Relaxed structures from a DFT study of CHC(O)CHC(C)O adsorbed on Mo(111)

They can include metastable forms and reference structures, such as a clean host or a free molecule. Learned potentials proposed many of the starting structures, and made any amorphous part.

A slab (C5H2Mo84O2), relaxed in rev-vdW-DF2 with the first 42 atoms held:
93
Lattice="11.7814 0 0 -5.8907 10.203 0 0 0 25" pbc="T T F"
Mo 9.257 0.486 6
Mo 1.683 1.943 6
Mo 5.891 3.401 6
Mo -1.683 4.859 6
Mo 2.525 6.316 6
Mo 6.732 7.774 6
Mo -0.841 9.231 6
Mo 6.732 0.972 6.909
Mo -0.841 2.429 6.909
Mo 3.366 3.887 6.909
Mo 7.574 5.344 6.909
Mo 0 6.802 6.909
Mo 4.208 8.26 6.909
Mo -3.366 9.717 6.909
Mo 0 0 7.818
Mo 4.208 1.458 7.818
Mo 8.415 2.915 7.818
Mo 0.842 4.373 7.818
Mo 5.049 5.83 7.818
Mo -2.525 7.288 7.818
Mo 1.683 8.745 7.818
Mo 9.257 0.486 8.727
Mo 1.683 1.943 8.727
Mo 5.891 3.401 8.727
Mo -1.683 4.859 8.727
Mo 2.525 6.316 8.727
Mo 6.732 7.774 8.727
Mo -0.841 9.231 8.727
Mo 6.732 0.972 9.636
Mo -0.841 2.429 9.636
Mo 3.366 3.887 9.636
Mo 7.574 5.344 9.636
Mo 0 6.802 9.636
Mo 4.208 8.26 9.636
Mo -3.366 9.717 9.636
Mo 0 0 10.545
Mo 4.208 1.458 10.545
Mo 8.415 2.915 10.545
Mo 0.842 4.373 10.545
Mo 5.049 5.83 10.545
Mo -2.525 7.288 10.545
Mo 1.683 8.745 10.545
Mo 9.255 0.472 11.458
Mo 1.682 1.946 11.454
Mo 5.891 3.405 11.472
Mo -1.688 4.861 11.463
Mo 2.533 6.33 11.472
Mo 6.728 7.769 11.477
Mo -0.842 9.232 11.469
Mo -0.851 2.421 12.314
Mo 6.73 0.964 12.4
Mo 3.369 3.906 12.383
Mo 7.575 5.341 12.4
Mo 0 6.792 12.402
Mo 4.223 8.26 12.406
Mo -3.371 9.705 12.391
Mo 11.766 0.005 13.288
Mo 4.202 1.468 13.291
Mo 8.418 2.885 13.285
Mo 0.836 4.375 13.284
Mo 5.051 5.842 13.324
Mo -2.53 7.282 13.312
Mo 1.686 8.75 13.315
Mo 9.264 0.49 14.219
Mo 1.715 1.941 14.155
Mo -1.688 4.844 14.219
Mo -0.868 9.208 14.239
Mo 5.936 3.42 14.265
Mo 2.515 6.341 14.262
Mo 6.715 7.82 14.29
Mo -0.787 2.482 14.978
Mo 3.336 3.899 15.01
Mo 7.603 5.32 15.03
Mo 0.005 6.775 15.04
Mo -3.37 9.737 15.024
Mo 6.614 0.985 15.072
Mo 4.257 8.204 15.149
Mo 0.019 0.18 15.834
Mo 4.163 1.477 15.764
Mo 5.059 5.771 15.777
Mo -2.536 7.264 15.752
Mo 1.624 8.727 15.79
Mo 8.523 2.852 15.95
Mo 0.852 4.293 15.857
C 8.386 0.641 16.185
C 3.514 10.164 16.977
C 0.085 2.589 17.058
O 3.347 8.798 17.076
H 0.911 1.861 17.284
C -1.176 2.067 17.472
C 10.479 0.589 17.652
O 9.501 2.812 17.672
H 10.974 0.075 18.484

A slab (C5H2Mo84O2), relaxed in rev-vdW-DF2 with the first 42 atoms held:
93
Lattice="11.7814 0 0 -5.8907 10.203 0 0 0 25" pbc="T T F"
Mo 9.257 0.486 6
Mo 1.683 1.943 6
Mo 5.891 3.401 6
Mo -1.683 4.859 6
Mo 2.525 6.316 6
Mo 6.732 7.774 6
Mo -0.841 9.231 6
Mo 6.732 0.972 6.909
Mo -0.841 2.429 6.909
Mo 3.366 3.887 6.909
Mo 7.574 5.344 6.909
Mo 0 6.802 6.909
Mo 4.208 8.26 6.909
Mo -3.366 9.717 6.909
Mo 0 0 7.818
Mo 4.208 1.458 7.818
Mo 8.415 2.915 7.818
Mo 0.842 4.373 7.818
Mo 5.049 5.83 7.818
Mo -2.525 7.288 7.818
Mo 1.683 8.745 7.818
Mo 9.257 0.486 8.727
Mo 1.683 1.943 8.727
Mo 5.891 3.401 8.727
Mo -1.683 4.859 8.727
Mo 2.525 6.316 8.727
Mo 6.732 7.774 8.727
Mo -0.841 9.231 8.727
Mo 6.732 0.972 9.636
Mo -0.841 2.429 9.636
Mo 3.366 3.887 9.636
Mo 7.574 5.344 9.636
Mo 0 6.802 9.636
Mo 4.208 8.26 9.636
Mo -3.366 9.717 9.636
Mo 0 0 10.545
Mo 4.208 1.458 10.545
Mo 8.415 2.915 10.545
Mo 0.842 4.373 10.545
Mo 5.049 5.83 10.545
Mo -2.525 7.288 10.545
Mo 1.683 8.745 10.545
Mo 9.255 0.487 11.454
Mo 1.678 1.95 11.467
Mo 5.888 3.404 11.473
Mo -1.691 4.857 11.463
Mo 2.524 6.307 11.464
Mo 6.742 7.762 11.471
Mo -0.847 9.229 11.462
Mo 6.724 0.976 12.382
Mo -0.85 2.418 12.37
Mo 3.368 3.885 12.395
Mo 7.562 5.322 12.404
Mo -0.013 6.797 12.394
Mo 4.22 8.252 12.368
Mo -3.377 9.713 12.397
Mo 4.202 1.452 13.3
Mo 8.421 2.923 13.29
Mo 0.801 4.375 13.318
Mo 5.061 5.827 13.31
Mo -2.53 7.275 13.317
Mo 1.684 8.74 13.279
Mo 5.887 10.196 13.301
Mo 9.232 0.479 14.156
Mo 1.688 1.929 14.217
Mo 2.54 6.298 14.226
Mo -0.872 9.255 14.229
Mo 5.91 3.391 14.294
Mo -1.727 4.822 14.256
Mo 6.756 7.758 14.262
Mo 6.726 0.941 15.005
Mo 3.352 3.872 15.016
Mo 4.214 8.27 14.994
Mo -3.397 9.717 15.047
Mo -0.787 2.312 15.083
Mo 0.039 6.904 15.058
Mo 7.48 5.33 15.163
Mo 4.195 1.457 15.748
Mo 8.492 2.791 15.819
Mo 0.781 4.473 15.818
Mo 4.97 5.848 15.777
Mo -2.524 7.328 15.795
Mo 1.696 8.752 15.756
Mo 5.746 10.154 15.87
C -1.126 5.519 16.225
C -2.236 4.958 16.98
C 10.205 1.293 17.054
O -0.062 3.045 17.056
O -3.326 5.801 17.089
H 9.222 0.884 17.349
C -1.331 2.66 17.372
C 9.448 3.691 17.648
H 8.701 3.569 18.439

A slab (C5H2Mo84O2), relaxed in rev-vdW-DF2 with the first 42 atoms held:
93
Lattice="11.7814 0 0 -5.8907 10.203 0 0 0 25" pbc="T T F"
Mo 9.257 0.486 6
Mo 1.683 1.943 6
Mo 5.891 3.401 6
Mo -1.683 4.859 6
Mo 2.525 6.316 6
Mo 6.732 7.774 6
Mo -0.841 9.231 6
Mo 6.732 0.972 6.909
Mo -0.841 2.429 6.909
Mo 3.366 3.887 6.909
Mo 7.574 5.344 6.909
Mo 0 6.802 6.909
Mo 4.208 8.26 6.909
Mo -3.366 9.717 6.909
Mo 0 0 7.818
Mo 4.208 1.458 7.818
Mo 8.415 2.915 7.818
Mo 0.842 4.373 7.818
Mo 5.049 5.83 7.818
Mo -2.525 7.288 7.818
Mo 1.683 8.745 7.818
Mo 9.257 0.486 8.727
Mo 1.683 1.943 8.727
Mo 5.891 3.401 8.727
Mo -1.683 4.859 8.727
Mo 2.525 6.316 8.727
Mo 6.732 7.774 8.727
Mo -0.841 9.231 8.727
Mo 6.732 0.972 9.636
Mo -0.841 2.429 9.636
Mo 3.366 3.887 9.636
Mo 7.574 5.344 9.636
Mo 0 6.802 9.636
Mo 4.208 8.26 9.636
Mo -3.366 9.717 9.636
Mo 0 0 10.545
Mo 4.208 1.458 10.545
Mo 8.415 2.915 10.545
Mo 0.842 4.373 10.545
Mo 5.049 5.83 10.545
Mo -2.525 7.288 10.545
Mo 1.683 8.745 10.545
Mo 9.257 0.486 11.464
Mo 1.674 1.946 11.452
Mo 5.888 3.404 11.462
Mo -1.673 4.851 11.46
Mo 2.525 6.312 11.471
Mo 6.734 7.779 11.468
Mo -0.844 9.232 11.47
Mo 6.723 0.971 12.385
Mo -0.848 2.423 12.38
Mo 3.361 3.874 12.4
Mo 7.576 5.346 12.379
Mo -0.01 6.799 12.394
Mo 4.208 8.261 12.399
Mo -3.366 9.714 12.381
Mo 0.021 0.006 13.302
Mo 4.18 1.453 13.278
Mo 8.403 2.914 13.287
Mo 0.848 4.355 13.309
Mo 5.039 5.831 13.301
Mo -2.534 7.289 13.295
Mo 1.686 8.735 13.298
Mo 9.245 0.488 14.237
Mo 1.713 1.903 14.223
Mo 5.877 3.378 14.242
Mo -1.681 4.842 14.241
Mo 6.738 7.768 14.247
Mo -0.844 9.238 14.222
Mo 2.499 6.315 14.251
Mo 6.717 0.957 15.006
Mo 7.57 5.331 15.004
Mo -0.029 6.797 15.017
Mo 4.221 8.275 15.023
Mo -0.945 2.434 15.062
Mo 3.423 3.937 15.085
Mo -3.301 9.616 15.151
Mo 1.69 8.751 15.74
Mo 0.036 0.065 15.786
Mo 8.336 2.933 15.76
Mo 0.839 4.348 15.763
Mo 5.068 5.865 15.761
Mo 4.207 1.54 15.94
Mo -2.542 7.183 15.861
C 2.159 2.599 16.236
C 1.306 1.671 16.935
O -0.055 1.91 17.031
C -2.368 8.842 17.148
C 1.671 0.349 17.404
H -1.287 8.746 17.387
C -2.804 10.155 17.43
O 3.99 0.914 17.797
H -4.895 10.051 18.117

A slab (C5H2Mo84O2), relaxed in rev-vdW-DF2 with the first 42 atoms held:
93
Lattice="11.7814 0 0 -5.8907 10.203 0 0 0 25" pbc="T T F"
Mo 9.257 0.486 6
Mo 1.683 1.943 6
Mo 5.891 3.401 6
Mo -1.683 4.859 6
Mo 2.525 6.316 6
Mo 6.732 7.774 6
Mo -0.841 9.231 6
Mo 6.732 0.972 6.909
Mo -0.841 2.429 6.909
Mo 3.366 3.887 6.909
Mo 7.574 5.344 6.909
Mo 0 6.802 6.909
Mo 4.208 8.26 6.909
Mo -3.366 9.717 6.909
Mo 0 0 7.818
Mo 4.208 1.458 7.818
Mo 8.415 2.915 7.818
Mo 0.842 4.373 7.818
Mo 5.049 5.83 7.818
Mo -2.525 7.288 7.818
Mo 1.683 8.745 7.818
Mo 9.257 0.486 8.727
Mo 1.683 1.943 8.727
Mo 5.891 3.401 8.727
Mo -1.683 4.859 8.727
Mo 2.525 6.316 8.727
Mo 6.732 7.774 8.727
Mo -0.841 9.231 8.727
Mo 6.732 0.972 9.636
Mo -0.841 2.429 9.636
Mo 3.366 3.887 9.636
Mo 7.574 5.344 9.636
Mo 0 6.802 9.636
Mo 4.208 8.26 9.636
Mo -3.366 9.717 9.636
Mo 0 0 10.545
Mo 4.208 1.458 10.545
Mo 8.415 2.915 10.545
Mo 0.842 4.373 10.545
Mo 5.049 5.83 10.545
Mo -2.525 7.288 10.545
Mo 1.683 8.745 10.545
Mo 9.266 0.489 11.464
Mo 1.685 1.934 11.472
Mo 5.891 3.408 11.472
Mo -1.689 4.855 11.459
Mo 2.525 6.311 11.465
Mo 6.727 7.772 11.454
Mo -0.843 9.241 11.462
Mo 6.737 0.978 12.395
Mo -0.838 2.422 12.378
Mo 3.356 3.88 12.416
Mo 7.555 5.354 12.381
Mo 0.005 6.807 12.369
Mo 4.214 8.242 12.379
Mo -3.361 9.711 12.395
Mo 4.205 1.467 13.31
Mo 8.4 2.93 13.307
Mo 0.825 4.363 13.306
Mo 5.06 5.808 13.313
Mo -2.543 7.282 13.253
Mo 1.674 8.742 13.283
Mo -5.868 10.184 13.325
Mo -1.728 4.89 14.106
Mo 9.261 0.478 14.249
Mo 2.489 6.28 14.237
Mo 6.774 7.738 14.239
Mo -0.842 9.222 14.227
Mo 1.663 1.956 14.268
Mo 5.901 3.415 14.272
Mo 6.75 0.964 15.018
Mo -0.857 2.431 15.008
Mo 0.021 6.799 15.03
Mo 4.161 8.223 14.992
Mo 3.322 3.885 15.051
Mo -3.291 9.812 15.101
Mo 7.53 5.254 15.219
Mo 4.241 1.492 15.775
Mo 8.527 2.886 15.798
Mo 0.566 4.45 15.836
Mo 4.965 5.883 15.783
Mo -2.448 7.368 15.844
Mo 1.711 8.786 15.75
Mo 5.923 10.052 15.774
C -4.4 8.366 16.333
O 8.678 4.573 17.036
C -0.926 5.797 17.004
O 6.549 6.171 17.09
C 7.459 7.175 17.17
C -2.336 5.646 17.349
H -0.448 6.47 17.747
C -3.055 6.845 17.84
H -2.533 7.588 18.45

A slab (C5H2Mo84O2), relaxed in rev-vdW-DF2 with the first 42 atoms held:
93
Lattice="11.7814 0 0 -5.8907 10.203 0 0 0 25" pbc="T T F"
Mo 9.257 0.486 6
Mo 1.683 1.943 6
Mo 5.891 3.401 6
Mo -1.683 4.859 6
Mo 2.525 6.316 6
Mo 6.732 7.774 6
Mo -0.841 9.231 6
Mo 6.732 0.972 6.909
Mo -0.841 2.429 6.909
Mo 3.366 3.887 6.909
Mo 7.574 5.344 6.909
Mo 0 6.802 6.909
Mo 4.208 8.26 6.909
Mo -3.366 9.717 6.909
Mo 0 0 7.818
Mo 4.208 1.458 7.818
Mo 8.415 2.915 7.818
Mo 0.842 4.373 7.818
Mo 5.049 5.83 7.818
Mo -2.525 7.288 7.818
Mo 1.683 8.745 7.818
Mo 9.257 0.486 8.727
Mo 1.683 1.943 8.727
Mo 5.891 3.401 8.727
Mo -1.683 4.859 8.727
Mo 2.525 6.316 8.727
Mo 6.732 7.774 8.727
Mo -0.841 9.231 8.727
Mo 6.732 0.972 9.636
Mo -0.841 2.429 9.636
Mo 3.366 3.887 9.636
Mo 7.574 5.344 9.636
Mo 0 6.802 9.636
Mo 4.208 8.26 9.636
Mo -3.366 9.717 9.636
Mo 0 0 10.545
Mo 4.208 1.458 10.545
Mo 8.415 2.915 10.545
Mo 0.842 4.373 10.545
Mo 5.049 5.83 10.545
Mo -2.525 7.288 10.545
Mo 1.683 8.745 10.545
Mo 6.739 7.773 11.448
Mo 9.255 0.488 11.469
Mo 1.684 1.956 11.48
Mo 5.89 3.392 11.467
Mo -1.668 4.856 11.472
Mo 2.521 6.306 11.459
Mo -0.848 9.236 11.464
Mo 4.212 8.245 12.313
Mo 6.726 0.974 12.391
Mo -0.82 2.422 12.42
Mo 3.374 3.878 12.404
Mo 7.586 5.327 12.382
Mo 0.006 6.79 12.404
Mo -3.377 9.722 12.382
Mo 5.043 5.822 13.248
Mo 4.178 1.467 13.316
Mo 8.436 2.911 13.303
Mo -2.522 7.292 13.296
Mo 1.673 8.732 13.279
Mo 5.884 10.198 13.284
Mo 0.859 4.371 13.352
Mo 9.266 0.503 14.209
Mo 2.551 6.321 14.232
Mo 6.744 7.754 14.169
Mo -0.864 9.265 14.243
Mo 1.642 1.926 14.309
Mo 5.884 3.42 14.273
Mo -1.684 4.841 14.252
Mo 4.242 8.324 14.939
Mo 6.732 1.002 15.001
Mo 7.597 5.337 15.003
Mo -3.428 9.706 15.032
Mo -0.819 2.401 15.086
Mo 3.412 3.833 15.145
Mo -0.091 6.799 15.079
Mo 4.214 1.394 15.775
Mo 8.428 2.913 15.753
Mo 0.872 4.415 15.837
Mo 5.113 5.936 15.757
Mo -2.564 7.296 15.767
Mo 1.635 8.741 15.82
Mo 5.923 9.92 15.992
C 1.75 6.617 16.247
C 2.838 5.974 16.954
C 3.351 8.934 16.966
O 2.661 4.596 17.081
H 3.586 9.951 17.337
C 4.354 7.999 17.369
C 4.013 6.568 17.571
O 5.575 8.532 17.623
H 4.521 6.003 18.364
